Relaxed crystal structures

K2TiS3 (Cmcm), relaxed in r2SCAN+rVV10:
{"group": "Cmcm", "cell": {"a": 11.54, "b": 8.334, "c": 6.474}, "sites": [["K", "8g", 0.1577, 0.1666, 0.25], ["Ti", "4c", 0, 0.5854, 0.25], ["S", "4c", 0, 0.8502, 0.25], ["S", "8e", 0.3598, 0, 0]]}

KTiS2 (R-3m), relaxed in r2SCAN+rVV10:
{"group": "R-3m", "cell": {"a": 3.636, "c": 21.649}, "sites": [["K", "3a", 0, 0, 0], ["Ti", "3b", 0, 0, 0.5], ["S", "6c", 0, 0, 0.23]]}

BaSr2TiS5 (I4/mcm), relaxed in r2SCAN+rVV10:
{"group": "I4/mcm", "cell": {"a": 8.175, "c": 13.514}, "sites": [["Ba", "4a", 0, 0, 0.25], ["Sr", "8h", 0.6624, 0.1624, 0], ["Ti", "4b", 0, 0.5, 0.25], ["S", "4c", 0, 0, 0], ["S", "16l", 0.1505, 0.6505, 0.1466]]}

RaBa2TiS5 (I4/mcm), relaxed in r2SCAN+rVV10:
{"group": "I4/mcm", "cell": {"a": 8.498, "c": 13.885}, "sites": [["Ra", "4a", 0, 0, 0.25], ["Ba", "8h", 0.6623, 0.1623, 0], ["Ti", "4b", 0, 0.5, 0.25], ["S", "4c", 0, 0, 0], ["S", "16l", 0.1472, 0.6472, 0.1512]]}

Ra3TiS5 (I4/mcm), relaxed in r2SCAN+rVV10:
{"group": "I4/mcm", "cell": {"a": 8.664, "c": 14.03}, "sites": [["Ra", "4a", 0, 0, 0.25], ["Ra", "8h", 0.6626, 0.1626, 0], ["Ti", "4b", 0, 0.5, 0.25], ["S", "4c", 0, 0, 0], ["S", "16l", 0.1462, 0.6462, 0.1541]]}

K2BaTiS4 (I-42m), relaxed in r2SCAN+rVV10:
{"group": "I-42m", "cell": {"a": 7.568, "c": 7.602}, "sites": [["Ti", "2a", 0, 0, 0], ["Ba", "2b", 0, 0, 0.5], ["K", "4c", 0, 0.5, 0], ["S", "8i", 0.1735, 0.1735, 0.1743]]}

Ra2BaTiS5 (Fmmm), relaxed in r2SCAN+rVV10:
{"group": "Fmmm", "cell": {"a": 12.112, "b": 12.162, "c": 13.961}, "sites": [["Ra", "8f", 0.25, 0.25, 0.25], ["Ba", "8g", 0.3365, 0, 0], ["Ra", "8h", 0, 0.1614, 0], ["Ti", "8i", 0, 0, 0.2503], ["S", "8e", 0.25, 0.25, 0], ["S", "16n", 0.1481, 0, 0.1538], ["S", "16m", 0, 0.1454, 0.3484]]}
